Relaxed structures from a DFT study of XeF2 adsorbed on hydroxylated bixbyite Y2O3(111), with 3.1 bridging OH per nm²

They can include metastable forms and reference structures, such as a clean host or a free molecule. Learned potentials proposed many of the starting structures, and made any amorphous part.

A slab (F2H12O78XeY48), relaxed in r2SCAN+rVV10 with the first 49 atoms held:
141
Lattice="14.9658 0 0 -7.4829 12.9608 0 0 0 32" pbc="T T F"
H -1.825 3.313 5.002
H 5.525 9.718 5.001
H -3.696 12.884 5
H 0.259 6.599 5.153
H -1.896 9.438 5.152
H 1.629 9.884 5.155
O -1.912 3.443 5.949
O 5.454 9.578 5.948
O -3.539 12.895 5.947
O 0.044 6.606 6.089
O -1.782 9.615 6.089
O 1.737 9.692 6.09
O 3.625 6.319 6.573
O -3.821 6.657 6.573
O 0.195 12.936 6.573
O 10.947 0.073 6.771
O 9.253 3.142 6.771
O 2.075 3.438 6.77
O 5.58 3.372 6.772
O 7.615 6.438 6.772
O 9.425 9.44 6.77
Y -1.958 5.545 7.085
Y 3.656 8.487 7.086
Y -1.699 11.879 7.085
Y 3.739 2.058 7.239
Y 7.326 2.067 7.162
Y 11.31 2.204 7.24
Y 9.509 5.306 7.162
Y 5.612 5.577 7.162
Y 7.397 8.688 7.24
Y 1.765 5.472 7.426
Y -0.001 8.637 7.362
Y -3.624 8.691 7.426
Y 1.857 11.748 7.427
Y 0.221 2.395 7.503
Y -5.519 11.567 7.505
Y 5.295 11.95 7.504
O 1.839 0.818 7.775
O 13.335 1.179 7.775
O 7.274 10.954 7.776
O 5.481 0.798 8.087
O 11.531 4.343 8.086
O -0.264 4.528 8.118
O 5.435 7.81 8.087
O 3.69 10.464 8.118
O -3.429 10.92 8.118
O -1.657 7.545 8.301
O 1.773 7.75 8.301
O -0.12 10.617 8.302
O 7.567 2.33 9.285
O 5.716 5.239 9.285
O 9.161 5.391 9.287
O 11.046 1.94 9.464
O 3.639 2.417 9.461
O 7.763 8.592 9.466
O 2.039 5.14 9.627
O -4.056 8.619 9.63
O 2.012 12.156 9.631
O 0.238 2.162 9.744
O -5.724 11.671 9.743
O 5.49 12.082 9.746
Y 2.101 0.934 10.124
Y 13.101 1.347 10.127
Y 7.242 10.671 10.122
Y 5.629 1.326 10.193
Y 10.995 4.195 10.19
Y 5.822 7.425 10.196
Y 9.139 1.234 10.441
Y 7.479 4.319 10.353
Y 0.018 4.353 10.363
Y 3.982 4.418 10.439
Y -3.713 10.771 10.364
Y 3.693 10.783 10.388
Y 1.899 7.275 10.544
Y 9.318 7.293 10.458
Y -2.152 7.683 10.514
Y 0.263 10.954 10.541
O -0.247 6.538 10.929
O 1.941 9.476 10.914
O -1.697 9.9 10.936
O -2.013 3.497 11.011
O 5.475 9.476 11.009
O -3.451 12.956 11.012
O 3.972 6.63 11.141
O 7.228 0.109 11.153
O 11.246 6.183 11.153
O 5.789 3.219 11.363
O 9.271 3.411 11.372
O 7.376 6.334 11.375
O 13.213 0.903 12.362
O 1.658 1.079 12.363
O 7.609 10.981 12.362
O 9.599 0.915 12.518
O 3.453 4.188 12.525
O 0.301 4.206 12.604
O 9.41 7.852 12.552
O -3.988 10.595 12.596
O 3.7 11.116 12.629
O -2.078 7.799 12.741
O 1.745 7.25 12.809
O 0.309 10.809 12.802
Y -1.706 3.191 13.204
Y -0.303 6.459 13.184
Y 5.585 9.891 13.21
Y -1.752 9.957 13.209
Y -3.858 12.838 13.208
Y 7.478 12.958 13.319
Y 7.65 0.027 13.446
Y 3.699 6.3 13.411
Y 11.129 6.589 13.421
Y 2.052 9.464 13.383
Y 9.362 3.078 13.526
Y 5.458 3.291 13.518
Y 7.609 6.574 13.53
Y 11.279 0.153 13.644
Y 1.965 3.071 13.604
Y 9.184 9.717 13.605
O 4.081 8.437 13.726
O -1.883 12.143 13.815
O 7.359 2.239 13.869
O -2.09 5.25 13.851
O 9.34 5.263 13.899
O 5.749 5.434 13.89
O 3.839 1.903 14.076
O 11.384 2.385 14.052
O 7.244 8.677 14.084
F -0.098 8.546 14.236
O -0.032 2.039 14.573
O 5.746 11.923 14.574
O -5.687 11.966 14.571
O -4.204 8.49 14.822
O 2.34 4.98 14.863
O 1.943 12.672 14.869
H 1.97 11.806 15.327
F 2.164 10.125 15.384
H -0.254 2.058 15.508
H 5.775 11.706 15.51
H -5.56 12.146 15.507
H -3.945 8.538 15.745
H 2.204 5.183 15.79
Xe -1.172 10.318 16.922

A slab (F2H12O78XeY48), relaxed in r2SCAN+rVV10 with the first 49 atoms held:
141
Lattice="14.9658 0 0 -7.4829 12.9608 0 0 0 32" pbc="T T F"
H -1.825 3.313 5.002
H 5.525 9.718 5.001
H -3.696 12.884 5
H 0.259 6.599 5.153
H -1.896 9.438 5.152
H 1.629 9.884 5.155
O -1.912 3.443 5.949
O 5.454 9.578 5.948
O -3.539 12.895 5.947
O 0.044 6.606 6.089
O -1.782 9.615 6.089
O 1.737 9.692 6.09
O 3.625 6.319 6.573
O -3.821 6.657 6.573
O 0.195 12.936 6.573
O 10.947 0.073 6.771
O 9.253 3.142 6.771
O 2.075 3.438 6.77
O 5.58 3.372 6.772
O 7.615 6.438 6.772
O 9.425 9.44 6.77
Y -1.958 5.545 7.085
Y 3.656 8.487 7.086
Y -1.699 11.879 7.085
Y 3.739 2.058 7.239
Y 7.326 2.067 7.162
Y 11.31 2.204 7.24
Y 9.509 5.306 7.162
Y 5.612 5.577 7.162
Y 7.397 8.688 7.24
Y 1.765 5.472 7.426
Y -0.001 8.637 7.362
Y -3.624 8.691 7.426
Y 1.857 11.748 7.427
Y 0.221 2.395 7.503
Y -5.519 11.567 7.505
Y 5.295 11.95 7.504
O 1.839 0.818 7.775
O 13.335 1.179 7.775
O 7.274 10.954 7.776
O 5.481 0.798 8.087
O 11.531 4.343 8.086
O -0.264 4.528 8.118
O 5.435 7.81 8.087
O 3.69 10.464 8.118
O -3.429 10.92 8.118
O -1.657 7.545 8.301
O 1.773 7.75 8.301
O -0.12 10.617 8.302
O 7.567 2.325 9.285
O 5.714 5.233 9.287
O 9.162 5.382 9.285
O 11.051 1.939 9.461
O 3.64 2.422 9.465
O 7.759 8.591 9.464
O 2.044 5.134 9.629
O -4.056 8.62 9.63
O 2.008 12.15 9.628
O 0.234 2.165 9.742
O -5.731 11.67 9.746
O 5.487 12.082 9.746
Y 2.099 0.932 10.121
Y 13.104 1.349 10.125
Y 7.244 10.668 10.129
Y 5.621 1.323 10.196
Y 10.999 4.206 10.193
Y 5.832 7.419 10.19
Y 9.144 1.233 10.437
Y 7.482 4.311 10.353
Y 0.008 4.355 10.363
Y 9.324 7.291 10.442
Y -3.708 10.764 10.386
Y 3.699 10.795 10.365
Y 3.988 4.417 10.455
Y 1.903 7.25 10.513
Y -2.142 7.708 10.538
Y 0.229 10.961 10.547
O -0.247 6.538 10.932
O 1.94 9.472 10.934
O -1.7 9.901 10.912
O -2.015 3.493 11.015
O 5.456 9.464 11.012
O -3.466 12.959 11.008
O 7.236 0.116 11.142
O 11.254 6.197 11.155
O 3.986 6.642 11.151
O 5.789 3.215 11.373
O 9.28 3.398 11.362
O 7.373 6.317 11.372
O 13.204 0.894 12.363
O 1.648 1.093 12.362
O 7.572 10.987 12.363
O 9.61 0.892 12.52
O 3.457 4.216 12.548
O 9.37 7.849 12.518
O 0.301 4.208 12.595
O -4 10.602 12.626
O 3.681 11.111 12.608
O 1.766 7.253 12.739
O -2.044 7.822 12.795
O 0.325 10.833 12.822
Y -1.707 3.203 13.211
Y -0.272 6.466 13.2
Y 2.034 9.455 13.19
Y 5.566 9.884 13.206
Y -3.88 12.847 13.209
Y 7.484 12.954 13.321
Y 7.66 0.048 13.415
Y 3.695 6.336 13.418
Y 11.116 6.605 13.45
Y -1.755 10.002 13.376
Y 9.383 3.075 13.518
Y 5.465 3.295 13.528
Y 7.617 6.561 13.526
Y 11.322 0.165 13.603
Y 1.956 3.09 13.603
Y 9.188 9.687 13.642
O -1.867 12.275 13.722
O -2.082 5.263 13.839
O 7.38 2.256 13.885
O 9.346 5.246 13.867
O 5.736 5.449 13.897
O 3.977 8.518 13.852
O 7.202 8.659 14.047
O 3.826 1.929 14.084
O 11.397 2.375 14.069
F 0.113 8.559 14.248
O -0.039 2.05 14.571
O 5.728 11.909 14.572
O -5.719 11.968 14.574
O 2.238 5.066 14.827
O -4.476 8.299 14.868
O 2.001 12.542 14.866
H -3.746 8.756 15.335
F -2.4 9.795 15.376
H -0.257 2.068 15.507
H 5.816 11.708 15.508
H -5.541 12.098 15.51
H 2.122 5.245 15.762
H 1.895 12.274 15.781
Xe 0.44 10.162 17.267

A slab (F2H12O78XeY48), relaxed in r2SCAN+rVV10 with the first 49 atoms held:
141
Lattice="14.9658 0 0 -7.4829 12.9608 0 0 0 32" pbc="T T F"
H -1.825 3.313 5.002
H 5.525 9.718 5.001
H -3.696 12.884 5
H 0.259 6.599 5.153
H -1.896 9.438 5.152
H 1.629 9.884 5.155
O -1.912 3.443 5.949
O 5.454 9.578 5.948
O -3.539 12.895 5.947
O 0.044 6.606 6.089
O -1.782 9.615 6.089
O 1.737 9.692 6.09
O 3.625 6.319 6.573
O -3.821 6.657 6.573
O 0.195 12.936 6.573
O 10.947 0.073 6.771
O 9.253 3.142 6.771
O 2.075 3.438 6.77
O 5.58 3.372 6.772
O 7.615 6.438 6.772
O 9.425 9.44 6.77
Y -1.958 5.545 7.085
Y 3.656 8.487 7.086
Y -1.699 11.879 7.085
Y 3.739 2.058 7.239
Y 7.326 2.067 7.162
Y 11.31 2.204 7.24
Y 9.509 5.306 7.162
Y 5.612 5.577 7.162
Y 7.397 8.688 7.24
Y 1.765 5.472 7.426
Y -0.001 8.637 7.362
Y -3.624 8.691 7.426
Y 1.857 11.748 7.427
Y 0.221 2.395 7.503
Y -5.519 11.567 7.505
Y 5.295 11.95 7.504
O 1.839 0.818 7.775
O 13.335 1.179 7.775
O 7.274 10.954 7.776
O 5.481 0.798 8.087
O 11.531 4.343 8.086
O -0.264 4.528 8.118
O 5.435 7.81 8.087
O 3.69 10.464 8.118
O -3.429 10.92 8.118
O -1.657 7.545 8.301
O 1.773 7.75 8.301
O -0.12 10.617 8.302
O 7.575 2.305 9.309
O 5.707 5.24 9.305
O 9.171 5.389 9.306
O 11.028 1.923 9.48
O 3.642 2.441 9.475
O 7.777 8.582 9.476
O 2.043 5.158 9.645
O -4.046 8.608 9.639
O 1.991 12.146 9.645
O 0.231 2.155 9.737
O -5.74 11.685 9.735
O 5.507 12.08 9.733
Y 2.1 0.947 10.113
Y 13.098 1.345 10.112
Y 7.252 10.662 10.115
Y 5.618 1.337 10.189
Y 10.993 4.185 10.189
Y 5.839 7.419 10.188
Y 0.007 4.331 10.34
Y -3.746 10.791 10.322
Y 3.74 10.799 10.316
Y 7.485 4.312 10.359
Y 9.131 1.209 10.493
Y 3.975 4.439 10.476
Y 1.871 7.286 10.542
Y 9.341 7.291 10.481
Y -2.115 7.683 10.528
Y 0.219 10.931 10.532
O -0.227 6.503 10.911
O 1.975 9.515 10.901
O -1.758 9.911 10.905
O 4.024 0.02 11.008
O 12.937 3.471 11.012
O 5.491 9.453 11.016
O 7.185 0.053 11.194
O 11.303 6.186 11.178
O 3.946 6.703 11.188
O 5.79 3.224 11.389
O 9.275 3.383 11.395
O 7.388 6.327 11.388
O 13.186 0.864 12.35
O 1.642 1.103 12.35
O 7.614 10.979 12.356
O -4.056 10.657 12.528
O 3.785 11.132 12.518
O 9.531 0.814 12.595
O 0.277 4.155 12.567
O 3.441 4.278 12.566
O 9.466 7.84 12.579
O -1.884 7.807 12.821
O 1.646 7.452 12.886
O 0.192 10.629 12.855
Y 2.188 9.674 13.118
Y -1.987 10.007 13.146
Y -1.756 3.158 13.219
Y -0.258 6.286 13.18
Y 5.627 9.853 13.224
Y -3.869 12.898 13.214
Y -7.482 12.959 13.292
Y 3.677 6.409 13.423
Y -3.76 6.578 13.416
Y 0.083 12.893 13.429
Y 9.356 3.045 13.547
Y 5.456 3.32 13.54
Y 7.642 6.57 13.539
Y 11.325 0.14 13.571
Y 1.967 3.087 13.576
Y 9.173 9.724 13.574
O 7.35 2.178 13.926
O -2.104 5.19 13.852
O 9.379 5.257 13.922
O 5.718 5.491 13.914
O 4 8.574 13.911
O -1.95 12.137 13.877
O 3.822 1.958 14.086
O 11.355 2.304 14.097
O 7.277 8.669 14.098
O -0.042 2.031 14.566
O 5.743 11.897 14.564
O -5.697 11.98 14.563
O -3.914 8.723 14.693
O 2.038 11.917 14.688
O 2.117 5.135 14.794
F -0.154 7.277 15.423
H -0.275 2.036 15.499
H 5.825 11.682 15.497
H -5.573 12.173 15.496
H -3.747 8.719 15.639
H 2.044 11.774 15.639
H 1.979 5.191 15.742
Xe 1.411 8.381 16.204
F 2.803 9.527 17.039

A slab (F2H12O78XeY48), relaxed in r2SCAN+rVV10 with the first 49 atoms held:
141
Lattice="14.9658 0 0 -7.4829 12.9608 0 0 0 32" pbc="T T F"
H -1.825 3.313 5.002
H 5.525 9.718 5.001
H -3.696 12.884 5
H 0.259 6.599 5.153
H -1.896 9.438 5.152
H 1.629 9.884 5.155
O -1.912 3.443 5.949
O 5.454 9.578 5.948
O -3.539 12.895 5.947
O 0.044 6.606 6.089
O -1.782 9.615 6.089
O 1.737 9.692 6.09
O 3.625 6.319 6.573
O -3.821 6.657 6.573
O 0.195 12.936 6.573
O 10.947 0.073 6.771
O 9.253 3.142 6.771
O 2.075 3.438 6.77
O 5.58 3.372 6.772
O 7.615 6.438 6.772
O 9.425 9.44 6.77
Y -1.958 5.545 7.085
Y 3.656 8.487 7.086
Y -1.699 11.879 7.085
Y 3.739 2.058 7.239
Y 7.326 2.067 7.162
Y 11.31 2.204 7.24
Y 9.509 5.306 7.162
Y 5.612 5.577 7.162
Y 7.397 8.688 7.24
Y 1.765 5.472 7.426
Y -0.001 8.637 7.362
Y -3.624 8.691 7.426
Y 1.857 11.748 7.427
Y 0.221 2.395 7.503
Y -5.519 11.567 7.505
Y 5.295 11.95 7.504
O 1.839 0.818 7.775
O 13.335 1.179 7.775
O 7.274 10.954 7.776
O 5.481 0.798 8.087
O 11.531 4.343 8.086
O -0.264 4.528 8.118
O 5.435 7.81 8.087
O 3.69 10.464 8.118
O -3.429 10.92 8.118
O -1.657 7.545 8.301
O 1.773 7.75 8.301
O -0.12 10.617 8.302
O 7.607 2.331 9.335
O 5.712 5.247 9.3
O 9.172 5.329 9.343
O 10.998 1.95 9.499
O 3.628 2.441 9.461
O 7.791 8.571 9.472
O 2.022 5.165 9.63
O -4.045 8.601 9.64
O 1.994 12.132 9.634
O 0.222 2.144 9.732
O -5.73 11.684 9.728
O 5.507 12.076 9.723
Y 2.1 0.944 10.112
Y 13.093 1.329 10.126
Y 7.263 10.662 10.107
Y 5.617 1.337 10.2
Y 11.036 4.199 10.164
Y 5.838 7.433 10.193
Y 0.007 4.32 10.325
Y -3.738 10.79 10.325
Y 3.745 10.774 10.32
Y 7.4 4.346 10.363
Y 9.116 1.123 10.469
Y 3.937 4.45 10.461
Y 1.865 7.308 10.543
Y 9.349 7.279 10.501
Y -2.102 7.685 10.537
Y 0.215 10.908 10.558
O -0.229 6.484 10.911
O 1.976 9.521 10.911
O -1.758 9.898 10.917
O 4.029 0.028 11.008
O 12.928 3.464 10.999
O 5.51 9.458 10.992
O 7.2 0.038 11.174
O 11.329 6.178 11.161
O 3.934 6.705 11.163
O 5.713 3.268 11.316
O 7.385 6.333 11.391
F 9.289 3.357 11.461
O 13.201 0.846 12.341
O 1.644 1.105 12.343
O 7.644 10.974 12.337
O 0.265 4.118 12.524
O -4.045 10.671 12.521
O 3.826 11.136 12.486
O 9.578 0.834 12.559
O 3.397 4.292 12.555
O 9.496 7.829 12.589
O 1.633 7.464 12.862
O -1.843 7.794 12.854
O 0.186 10.648 12.86
Y -1.76 3.138 13.219
Y -0.204 6.233 13.152
Y 2.206 9.679 13.189
Y 5.644 9.858 13.2
Y -1.982 10.015 13.172
Y -3.86 12.911 13.221
Y -7.474 12.95 13.284
O 9.415 5.025 13.425
Y 3.638 6.44 13.409
Y -3.708 6.597 13.445
O 7.212 2.205 13.544
Y 5.383 3.363 13.486
Y 0.091 12.904 13.481
Y 11.324 0.066 13.634
Y 1.931 3.078 13.575
Y 7.632 6.596 13.582
Y 9.201 9.728 13.57
Y 9.319 2.729 13.818
O 4.047 8.554 13.826
O -2.065 5.186 13.873
O 5.7 5.523 13.898
O -1.943 12.152 13.892
O 3.785 1.977 14.091
O 11.42 2.249 14.111
O 7.295 8.681 14.082
O -0.045 2.026 14.56
O 2.297 11.537 14.641
O 5.784 11.879 14.56
O -5.682 11.98 14.559
O 1.876 5.207 14.696
O 9.439 5.744 14.741
O -3.817 8.814 14.667
F 8.915 1.025 15.202
H -0.289 2.026 15.489
H 5.853 11.656 15.492
H 1.996 11.814 15.51
H -5.565 12.171 15.493
H 1.792 5.331 15.645
H -3.717 8.779 15.623
Xe 6.246 3.072 17.014

A slab (F2H12O78XeY48), relaxed in r2SCAN+rVV10 with the first 49 atoms held:
141
Lattice="14.9658 0 0 -7.4829 12.9608 0 0 0 32" pbc="T T F"
H -1.825 3.313 5.002
H 5.525 9.718 5.001
H -3.696 12.884 5
H 0.259 6.599 5.153
H -1.896 9.438 5.152
H 1.629 9.884 5.155
O -1.912 3.443 5.949
O 5.454 9.578 5.948
O -3.539 12.895 5.947
O 0.044 6.606 6.089
O -1.782 9.615 6.089
O 1.737 9.692 6.09
O 3.625 6.319 6.573
O -3.821 6.657 6.573
O 0.195 12.936 6.573
O 10.947 0.073 6.771
O 9.253 3.142 6.771
O 2.075 3.438 6.77
O 5.58 3.372 6.772
O 7.615 6.438 6.772
O 9.425 9.44 6.77
Y -1.958 5.545 7.085
Y 3.656 8.487 7.086
Y -1.699 11.879 7.085
Y 3.739 2.058 7.239
Y 7.326 2.067 7.162
Y 11.31 2.204 7.24
Y 9.509 5.306 7.162
Y 5.612 5.577 7.162
Y 7.397 8.688 7.24
Y 1.765 5.472 7.426
Y -0.001 8.637 7.362
Y -3.624 8.691 7.426
Y 1.857 11.748 7.427
Y 0.221 2.395 7.503
Y -5.519 11.567 7.505
Y 5.295 11.95 7.504
O 1.839 0.818 7.775
O 13.335 1.179 7.775
O 7.274 10.954 7.776
O 5.481 0.798 8.087
O 11.531 4.343 8.086
O -0.264 4.528 8.118
O 5.435 7.81 8.087
O 3.69 10.464 8.118
O -3.429 10.92 8.118
O -1.657 7.545 8.301
O 1.773 7.75 8.301
O -0.12 10.617 8.302
O 7.566 2.333 9.297
O 5.695 5.234 9.314
O 9.148 5.394 9.299
O 11.038 1.935 9.474
O 3.639 2.438 9.486
O 7.762 8.576 9.48
O 2.046 5.143 9.65
O -4.05 8.618 9.636
O 2.013 12.163 9.636
O 0.231 2.16 9.742
O -5.726 11.671 9.749
O 5.499 12.076 9.747
Y 2.097 0.939 10.119
Y 13.1 1.346 10.119
Y 7.249 10.666 10.126
Y 5.616 1.333 10.18
Y 10.995 4.19 10.184
Y 5.822 7.422 10.191
Y -0.005 4.349 10.354
Y 7.479 4.309 10.359
Y 9.346 7.297 10.436
Y -3.713 10.779 10.361
Y 3.718 10.793 10.362
Y 9.136 1.233 10.468
Y 3.977 4.43 10.499
Y 1.873 7.279 10.501
Y -2.131 7.691 10.523
Y 0.251 10.979 10.508
O -0.247 6.529 10.928
O 1.957 9.493 10.919
O -1.696 9.91 10.917
O 4.031 0.005 11.022
O 12.935 3.484 11.02
O 5.479 9.454 11.032
O 7.203 0.12 11.156
O 11.274 6.183 11.152
O 3.954 6.667 11.188
O 5.792 3.207 11.412
O 9.27 3.409 11.386
O 7.348 6.311 11.436
O 13.195 0.875 12.354
O 1.642 1.12 12.351
O 7.618 10.986 12.36
O 9.449 7.866 12.528
O 9.563 0.875 12.559
O 0.293 4.181 12.562
O 3.526 4.257 12.64
O -3.971 10.602 12.598
O 3.717 11.099 12.591
O 1.7 7.357 12.747
O 0.302 10.823 12.739
O -2.005 7.813 12.771
Y -1.729 3.198 13.222
Y -0.277 6.435 13.207
Y 2.048 9.551 13.197
Y 5.571 9.848 13.238
Y -1.72 9.991 13.181
Y -3.834 12.826 13.224
Y -0.002 0.004 13.294
Y 3.512 6.426 13.399
Y -3.743 6.574 13.417
Y 0.133 12.952 13.416
Y 9.384 3.056 13.533
Y 5.427 3.177 13.546
Y 7.835 6.696 13.49
Y 11.313 0.155 13.581
Y 1.94 3.087 13.564
Y 9.195 9.754 13.593
O -2.057 5.24 13.878
O 9.405 5.263 13.928
O 5.808 5.514 13.927
O 3.979 8.514 13.897
O -1.888 12.149 13.867
O 7.361 2.23 13.951
O 3.806 1.905 14.097
O 11.378 2.343 14.086
O 7.276 8.691 14.119
F 0.003 8.684 14.33
O -0.021 2.044 14.566
F 1.926 5.2 14.625
O 5.74 11.904 14.566
O -5.69 11.973 14.569
O -4.277 8.43 14.842
O 1.99 12.234 14.786
O 5.01 5.204 15.135
H -0.261 2.089 15.495
H 5.843 11.717 15.503
H -5.568 12.185 15.499
H 1.9 12.056 15.724
H 5.496 5.643 15.846
H -4.036 8.472 15.77
Xe 12.711 3.719 17.247

A slab (H12O78Y48), relaxed in r2SCAN+rVV10 with the first 49 atoms held:
138
Lattice="14.9658 0 0 -7.4829 12.9608 0 0 0 28" pbc="T T F"
H -1.825 3.313 5.002
H 5.525 9.718 5.001
H -3.696 12.884 5
H 0.259 6.599 5.153
H -1.896 9.438 5.152
H 1.629 9.884 5.155
O -1.912 3.443 5.949
O 5.454 9.578 5.948
O -3.539 12.895 5.947
O 0.044 6.606 6.089
O -1.782 9.615 6.089
O 1.737 9.692 6.09
O 3.625 6.319 6.573
O -3.821 6.657 6.573
O 0.195 12.936 6.573
O 10.947 0.073 6.771
O 9.253 3.142 6.771
O 2.075 3.438 6.77
O 5.58 3.372 6.772
O 7.615 6.438 6.772
O 9.425 9.44 6.77
Y -1.958 5.545 7.085
Y 3.656 8.487 7.086
Y -1.699 11.879 7.085
Y 3.739 2.058 7.239
Y 7.326 2.067 7.162
Y 11.31 2.204 7.24
Y 9.509 5.306 7.162
Y 5.612 5.577 7.162
Y 7.397 8.688 7.24
Y 1.765 5.472 7.426
Y -0.001 8.637 7.362
Y -3.624 8.691 7.426
Y 1.857 11.748 7.427
Y 0.221 2.395 7.503
Y -5.519 11.567 7.505
Y 5.295 11.95 7.504
O 1.839 0.818 7.775
O 13.335 1.179 7.775
O 7.274 10.954 7.776
O 5.481 0.798 8.087
O 11.531 4.343 8.086
O -0.264 4.528 8.118
O 5.435 7.81 8.087
O 3.69 10.464 8.118
O -3.429 10.92 8.118
O -1.657 7.545 8.301
O 1.773 7.75 8.301
O -0.12 10.617 8.302
O 7.571 2.314 9.308
O 5.702 5.242 9.308
O 9.173 5.396 9.308
O 11.025 1.926 9.477
O 3.641 2.444 9.477
O 7.78 8.581 9.478
O 2.045 5.157 9.643
O -4.038 8.607 9.644
O 1.991 12.149 9.644
O 0.229 2.148 9.733
O -5.736 11.684 9.734
O 5.505 12.081 9.733
Y 2.101 0.946 10.111
Y 13.093 1.343 10.111
Y 7.253 10.663 10.112
Y 5.616 1.342 10.189
Y 10.992 4.189 10.188
Y 5.839 7.421 10.189
Y 0.005 4.321 10.323
Y -3.742 10.792 10.324
Y 3.735 10.801 10.324
Y 7.482 4.317 10.36
Y 9.129 1.215 10.488
Y 3.972 4.442 10.488
Y 1.876 7.293 10.536
Y 9.346 7.295 10.488
Y -2.104 7.685 10.536
Y 0.225 10.935 10.537
O -0.225 6.486 10.91
O 1.975 9.52 10.91
O -1.753 9.907 10.911
O 4.025 0.023 11.009
O 12.93 3.47 11.008
O 5.491 9.459 11.009
O 7.185 0.06 11.189
O 11.318 6.189 11.189
O 3.943 6.703 11.189
O 5.784 3.23 11.393
O 9.273 3.391 11.393
O 7.389 6.331 11.393
O 13.183 0.865 12.349
O 1.642 1.107 12.349
O 7.621 10.981 12.35
O 0.272 4.12 12.53
O -4.049 10.66 12.531
O 3.774 11.133 12.531
O 9.533 0.827 12.586
O 3.434 4.287 12.586
O 9.479 7.839 12.586
O 1.639 7.465 12.855
O -1.837 7.805 12.856
O 0.196 10.645 12.856
Y -0.206 6.239 13.148
Y 2.179 9.658 13.147
Y -1.975 10.015 13.148
Y -1.761 3.156 13.215
Y 5.627 9.854 13.216
Y -3.868 12.903 13.216
Y 7.482 12.958 13.286
Y 3.652 6.431 13.424
Y -3.739 6.577 13.425
Y 0.084 12.906 13.425
Y 9.354 3.051 13.544
Y 5.45 3.33 13.544
Y 7.643 6.572 13.544
Y 11.317 0.145 13.572
Y 1.951 3.082 13.572
Y 9.178 9.725 13.572
O 7.347 2.192 13.924
O -2.066 5.195 13.874
O 9.391 5.264 13.924
O 5.708 5.498 13.925
O 4.013 8.571 13.875
O -1.95 12.148 13.875
O 3.81 1.968 14.096
O 11.353 2.313 14.096
O 7.283 8.672 14.096
O -0.049 2.031 14.562
O 5.745 11.9 14.562
O -5.698 11.983 14.562
O 1.875 5.215 14.698
O -3.908 8.721 14.701
O 2.024 11.982 14.701
H -0.282 2.043 15.494
H 5.853 11.693 15.494
H -5.572 12.181 15.494
H 1.787 5.343 15.646
H -3.757 8.732 15.65
H 1.958 11.845 15.649
